Relaxed structures from a DFT study of CHOH adsorbed on Mo(111)

They can include metastable forms and reference structures, such as a clean host or a free molecule. Learned potentials proposed many of the starting structures, and made any amorphous part.

A slab (CH2Mo84O), relaxed in rev-vdW-DF2 with the first 42 atoms held:
88
Lattice="11.7814 0 0 -5.8907 10.203 0 0 0 25" pbc="T T F"
Mo 9.257 0.486 6
Mo 1.683 1.943 6
Mo 5.891 3.401 6
Mo -1.683 4.859 6
Mo 2.525 6.316 6
Mo 6.732 7.774 6
Mo -0.841 9.231 6
Mo 6.732 0.972 6.909
Mo -0.841 2.429 6.909
Mo 3.366 3.887 6.909
Mo 7.574 5.344 6.909
Mo 0 6.802 6.909
Mo 4.208 8.26 6.909
Mo -3.366 9.717 6.909
Mo 0 0 7.818
Mo 4.208 1.458 7.818
Mo 8.415 2.915 7.818
Mo 0.842 4.373 7.818
Mo 5.049 5.83 7.818
Mo -2.525 7.288 7.818
Mo 1.683 8.745 7.818
Mo 9.257 0.486 8.727
Mo 1.683 1.943 8.727
Mo 5.891 3.401 8.727
Mo -1.683 4.859 8.727
Mo 2.525 6.316 8.727
Mo 6.732 7.774 8.727
Mo -0.841 9.231 8.727
Mo 6.732 0.972 9.636
Mo -0.841 2.429 9.636
Mo 3.366 3.887 9.636
Mo 7.574 5.344 9.636
Mo 0 6.802 9.636
Mo 4.208 8.26 9.636
Mo -3.366 9.717 9.636
Mo 0 0 10.545
Mo 4.208 1.458 10.545
Mo 8.415 2.915 10.545
Mo 0.842 4.373 10.545
Mo 5.049 5.83 10.545
Mo -2.525 7.288 10.545
Mo 1.683 8.745 10.545
Mo 9.255 0.483 11.464
Mo 1.688 1.948 11.469
Mo 5.889 3.399 11.461
Mo -1.679 4.859 11.462
Mo 2.525 6.315 11.47
Mo 6.727 7.776 11.454
Mo -0.842 9.229 11.469
Mo 7.576 5.334 12.338
Mo 6.726 0.963 12.396
Mo -0.842 2.43 12.395
Mo 3.37 3.887 12.417
Mo -0.007 6.8 12.415
Mo 4.199 8.249 12.395
Mo -3.36 9.708 12.395
Mo -0.004 0.009 13.284
Mo 4.19 1.452 13.297
Mo 8.405 2.916 13.284
Mo 0.852 4.378 13.304
Mo 5.062 5.818 13.295
Mo -2.54 7.268 13.293
Mo 1.679 8.734 13.298
Mo 6.712 7.773 14.189
Mo 9.238 0.493 14.274
Mo 1.678 1.941 14.294
Mo 5.86 3.402 14.267
Mo -1.68 4.871 14.269
Mo 2.549 6.302 14.289
Mo -0.857 9.215 14.292
Mo 6.713 0.968 15.014
Mo -0.859 2.451 15.013
Mo 7.572 5.309 15.014
Mo -0.024 6.806 15.045
Mo 4.212 8.255 15.014
Mo -3.385 9.67 15.033
Mo 3.393 3.907 15.058
Mo 11.746 0.027 15.722
Mo 4.194 1.435 15.741
Mo 8.415 2.848 15.745
Mo 0.842 4.366 15.746
Mo 1.677 8.742 15.743
Mo -2.686 7.254 15.84
Mo 5.193 5.867 15.858
C 7.495 6.217 17.014
H 6.335 7.851 17.063
O 6.273 6.936 17.459
H 7.757 5.573 17.871

A slab (CH2Mo84O), relaxed in rev-vdW-DF2 with the first 42 atoms held:
88
Lattice="11.7814 0 0 -5.8907 10.203 0 0 0 25" pbc="T T F"
Mo 9.257 0.486 6
Mo 1.683 1.943 6
Mo 5.891 3.401 6
Mo -1.683 4.859 6
Mo 2.525 6.316 6
Mo 6.732 7.774 6
Mo -0.841 9.231 6
Mo 6.732 0.972 6.909
Mo -0.841 2.429 6.909
Mo 3.366 3.887 6.909
Mo 7.574 5.344 6.909
Mo 0 6.802 6.909
Mo 4.208 8.26 6.909
Mo -3.366 9.717 6.909
Mo 0 0 7.818
Mo 4.208 1.458 7.818
Mo 8.415 2.915 7.818
Mo 0.842 4.373 7.818
Mo 5.049 5.83 7.818
Mo -2.525 7.288 7.818
Mo 1.683 8.745 7.818
Mo 9.257 0.486 8.727
Mo 1.683 1.943 8.727
Mo 5.891 3.401 8.727
Mo -1.683 4.859 8.727
Mo 2.525 6.316 8.727
Mo 6.732 7.774 8.727
Mo -0.841 9.231 8.727
Mo 6.732 0.972 9.636
Mo -0.841 2.429 9.636
Mo 3.366 3.887 9.636
Mo 7.574 5.344 9.636
Mo 0 6.802 9.636
Mo 4.208 8.26 9.636
Mo -3.366 9.717 9.636
Mo 0 0 10.545
Mo 4.208 1.458 10.545
Mo 8.415 2.915 10.545
Mo 0.842 4.373 10.545
Mo 5.049 5.83 10.545
Mo -2.525 7.288 10.545
Mo 1.683 8.745 10.545
Mo 9.256 0.487 11.466
Mo 1.686 1.945 11.465
Mo 5.893 3.401 11.468
Mo -1.685 4.86 11.462
Mo 2.522 6.313 11.469
Mo 6.73 7.771 11.463
Mo -0.836 9.236 11.467
Mo 6.737 0.974 12.412
Mo -0.84 2.414 12.362
Mo 3.359 3.885 12.409
Mo 7.567 5.333 12.392
Mo 0.005 6.795 12.393
Mo 4.204 8.253 12.397
Mo -3.366 9.716 12.396
Mo 11.776 0.001 13.286
Mo 4.21 1.464 13.299
Mo 8.431 2.908 13.315
Mo 0.823 4.351 13.312
Mo 5.044 5.823 13.294
Mo -2.531 7.297 13.285
Mo 1.671 8.746 13.294
Mo -1.7 4.88 14.185
Mo 9.234 0.485 14.279
Mo 1.69 1.955 14.278
Mo 5.881 3.396 14.283
Mo 2.512 6.308 14.285
Mo 6.721 7.768 14.28
Mo -0.847 9.241 14.286
Mo 6.74 0.991 15.048
Mo 3.344 3.9 15.043
Mo 7.583 5.328 15.016
Mo -0.014 6.777 15.017
Mo 4.188 8.256 15.015
Mo -3.368 9.724 15.016
Mo -0.837 2.391 15.066
Mo 4.211 1.451 15.748
Mo 5.041 5.821 15.743
Mo -2.544 7.299 15.731
Mo 1.672 8.729 15.741
Mo 5.909 10.129 15.741
Mo 8.505 2.959 15.818
Mo 0.725 4.348 15.815
C -1.192 3.405 16.93
H -1.554 4.433 17.146
H -0.664 1.896 18.051
O -0.994 2.804 18.197

A slab (CH2Mo84O), relaxed in rev-vdW-DF2 with the first 42 atoms held:
88
Lattice="11.7814 0 0 -5.8907 10.203 0 0 0 25" pbc="T T F"
Mo 9.257 0.486 6
Mo 1.683 1.943 6
Mo 5.891 3.401 6
Mo -1.683 4.859 6
Mo 2.525 6.316 6
Mo 6.732 7.774 6
Mo -0.841 9.231 6
Mo 6.732 0.972 6.909
Mo -0.841 2.429 6.909
Mo 3.366 3.887 6.909
Mo 7.574 5.344 6.909
Mo 0 6.802 6.909
Mo 4.208 8.26 6.909
Mo -3.366 9.717 6.909
Mo 0 0 7.818
Mo 4.208 1.458 7.818
Mo 8.415 2.915 7.818
Mo 0.842 4.373 7.818
Mo 5.049 5.83 7.818
Mo -2.525 7.288 7.818
Mo 1.683 8.745 7.818
Mo 9.257 0.486 8.727
Mo 1.683 1.943 8.727
Mo 5.891 3.401 8.727
Mo -1.683 4.859 8.727
Mo 2.525 6.316 8.727
Mo 6.732 7.774 8.727
Mo -0.841 9.231 8.727
Mo 6.732 0.972 9.636
Mo -0.841 2.429 9.636
Mo 3.366 3.887 9.636
Mo 7.574 5.344 9.636
Mo 0 6.802 9.636
Mo 4.208 8.26 9.636
Mo -3.366 9.717 9.636
Mo 0 0 10.545
Mo 4.208 1.458 10.545
Mo 8.415 2.915 10.545
Mo 0.842 4.373 10.545
Mo 5.049 5.83 10.545
Mo -2.525 7.288 10.545
Mo 1.683 8.745 10.545
Mo 9.262 0.487 11.464
Mo 1.684 1.946 11.472
Mo 5.886 3.404 11.471
Mo -1.684 4.855 11.457
Mo 2.527 6.318 11.46
Mo 6.736 7.775 11.467
Mo -0.843 9.236 11.464
Mo 0.003 6.804 12.336
Mo 6.724 0.967 12.394
Mo -0.835 2.425 12.396
Mo 3.359 3.885 12.414
Mo 7.573 5.349 12.396
Mo 4.213 8.254 12.395
Mo -3.367 9.708 12.416
Mo 0.005 0.004 13.298
Mo 4.188 1.465 13.306
Mo 8.402 2.909 13.284
Mo 0.838 4.393 13.294
Mo 5.054 5.822 13.298
Mo -2.509 7.288 13.292
Mo 1.678 8.741 13.284
Mo -1.686 4.844 14.194
Mo 9.244 0.469 14.27
Mo 1.669 1.976 14.291
Mo 5.882 3.406 14.297
Mo 2.525 6.296 14.262
Mo 6.74 7.775 14.29
Mo -0.866 9.23 14.266
Mo 6.711 0.951 15.014
Mo -0.853 2.436 15.016
Mo 7.61 5.355 15.035
Mo 0.016 6.819 15.012
Mo 4.205 8.247 15.014
Mo -3.37 9.693 15.048
Mo 3.324 3.901 15.054
Mo 11.771 -0.001 15.743
Mo 4.196 1.46 15.745
Mo 8.387 2.877 15.725
Mo 5.056 5.832 15.742
Mo 1.724 8.78 15.746
Mo -2.434 7.169 15.842
Mo 0.723 4.478 15.854
C -0.733 6.32 17.014
H -1.559 4.494 17.082
O -0.731 4.899 17.461
H -0.313 6.875 17.87

A slab (CH2Mo84O), relaxed in rev-vdW-DF2 with the first 42 atoms held:
88
Lattice="11.7814 0 0 -5.8907 10.203 0 0 0 25" pbc="T T F"
Mo 9.257 0.486 6
Mo 1.683 1.943 6
Mo 5.891 3.401 6
Mo -1.683 4.859 6
Mo 2.525 6.316 6
Mo 6.732 7.774 6
Mo -0.841 9.231 6
Mo 6.732 0.972 6.909
Mo -0.841 2.429 6.909
Mo 3.366 3.887 6.909
Mo 7.574 5.344 6.909
Mo 0 6.802 6.909
Mo 4.208 8.26 6.909
Mo -3.366 9.717 6.909
Mo 0 0 7.818
Mo 4.208 1.458 7.818
Mo 8.415 2.915 7.818
Mo 0.842 4.373 7.818
Mo 5.049 5.83 7.818
Mo -2.525 7.288 7.818
Mo 1.683 8.745 7.818
Mo 9.257 0.486 8.727
Mo 1.683 1.943 8.727
Mo 5.891 3.401 8.727
Mo -1.683 4.859 8.727
Mo 2.525 6.316 8.727
Mo 6.732 7.774 8.727
Mo -0.841 9.231 8.727
Mo 6.732 0.972 9.636
Mo -0.841 2.429 9.636
Mo 3.366 3.887 9.636
Mo 7.574 5.344 9.636
Mo 0 6.802 9.636
Mo 4.208 8.26 9.636
Mo -3.366 9.717 9.636
Mo 0 0 10.545
Mo 4.208 1.458 10.545
Mo 8.415 2.915 10.545
Mo 0.842 4.373 10.545
Mo 5.049 5.83 10.545
Mo -2.525 7.288 10.545
Mo 1.683 8.745 10.545
Mo 9.252 0.488 11.454
Mo 1.683 1.941 11.469
Mo 5.889 3.398 11.464
Mo -1.679 4.863 11.47
Mo 2.523 6.314 11.461
Mo 6.736 7.774 11.462
Mo -0.841 9.23 11.47
Mo 4.21 8.249 12.338
Mo 6.724 0.961 12.395
Mo -0.836 2.421 12.395
Mo 3.36 3.878 12.396
Mo 7.573 5.345 12.395
Mo 0.004 6.802 12.417
Mo -3.373 9.715 12.416
Mo 4.204 1.446 13.298
Mo 8.411 2.924 13.284
Mo 0.824 4.367 13.297
Mo 5.039 5.831 13.283
Mo -2.514 7.293 13.304
Mo 1.696 8.733 13.294
Mo 5.875 10.184 13.292
Mo 9.237 0.486 14.189
Mo 1.668 1.927 14.293
Mo 5.872 3.408 14.274
Mo -1.688 4.856 14.295
Mo 2.494 6.318 14.267
Mo 6.736 7.786 14.268
Mo -0.816 9.217 14.289
Mo 6.737 0.967 15.014
Mo -0.861 2.381 15.033
Mo 3.347 3.884 15.014
Mo 7.556 5.367 15.014
Mo 4.206 8.224 15.014
Mo -3.39 9.722 15.045
Mo 0.027 6.822 15.058
Mo 4.202 1.455 15.742
Mo 8.379 2.942 15.721
Mo 0.828 4.351 15.741
Mo 5.049 5.764 15.745
Mo -2.524 7.282 15.746
Mo 5.73 10.169 15.841
Mo 1.827 8.783 15.858
C 4.134 9.132 17.014
H 8.862 0.561 17.068
O 2.91 9.848 17.46
H 4.396 8.484 17.868

A slab (CH2Mo84O), relaxed in rev-vdW-DF2 with the first 42 atoms held:
88
Lattice="11.7814 0 0 -5.8907 10.203 0 0 0 25" pbc="T T F"
Mo 9.257 0.486 6
Mo 1.683 1.943 6
Mo 5.891 3.401 6
Mo -1.683 4.859 6
Mo 2.525 6.316 6
Mo 6.732 7.774 6
Mo -0.841 9.231 6
Mo 6.732 0.972 6.909
Mo -0.841 2.429 6.909
Mo 3.366 3.887 6.909
Mo 7.574 5.344 6.909
Mo 0 6.802 6.909
Mo 4.208 8.26 6.909
Mo -3.366 9.717 6.909
Mo 0 0 7.818
Mo 4.208 1.458 7.818
Mo 8.415 2.915 7.818
Mo 0.842 4.373 7.818
Mo 5.049 5.83 7.818
Mo -2.525 7.288 7.818
Mo 1.683 8.745 7.818
Mo 9.257 0.486 8.727
Mo 1.683 1.943 8.727
Mo 5.891 3.401 8.727
Mo -1.683 4.859 8.727
Mo 2.525 6.316 8.727
Mo 6.732 7.774 8.727
Mo -0.841 9.231 8.727
Mo 6.732 0.972 9.636
Mo -0.841 2.429 9.636
Mo 3.366 3.887 9.636
Mo 7.574 5.344 9.636
Mo 0 6.802 9.636
Mo 4.208 8.26 9.636
Mo -3.366 9.717 9.636
Mo 0 0 10.545
Mo 4.208 1.458 10.545
Mo 8.415 2.915 10.545
Mo 0.842 4.373 10.545
Mo 5.049 5.83 10.545
Mo -2.525 7.288 10.545
Mo 1.683 8.745 10.545
Mo 9.257 0.489 11.465
Mo 1.686 1.944 11.468
Mo 5.891 3.402 11.47
Mo -1.686 4.862 11.471
Mo 2.523 6.312 11.466
Mo 6.732 7.77 11.462
Mo -0.837 9.235 11.464
Mo 6.733 0.978 12.406
Mo -0.835 2.416 12.362
Mo 3.359 3.886 12.404
Mo 7.568 5.334 12.395
Mo 0.004 6.801 12.388
Mo 4.205 8.251 12.394
Mo -3.369 9.721 12.398
Mo 4.209 1.465 13.298
Mo 8.434 2.912 13.31
Mo 0.823 4.352 13.298
Mo 5.046 5.823 13.292
Mo -2.525 7.295 13.289
Mo 1.667 8.747 13.289
Mo 5.889 10.194 13.278
Mo -1.683 4.883 14.204
Mo 9.232 0.466 14.263
Mo 1.683 1.975 14.302
Mo 5.886 3.4 14.295
Mo 2.494 6.305 14.28
Mo 6.727 7.767 14.281
Mo -0.858 9.244 14.28
Mo 6.744 0.997 15.043
Mo -0.829 2.35 15.038
Mo 3.357 3.904 15.045
Mo 7.585 5.337 15.017
Mo -0.007 6.802 15.026
Mo 4.185 8.252 15.006
Mo -3.375 9.733 15.019
Mo 4.213 1.447 15.749
Mo 5.035 5.828 15.743
Mo -2.552 7.31 15.738
Mo 1.664 8.747 15.74
Mo 5.882 10.138 15.739
Mo 8.472 2.937 15.791
Mo 0.848 4.468 15.882
C -1.028 3.62 16.721
H -1.684 4.42 17.112
H 0.367 2.527 17.657
O 0.005 3.439 17.758
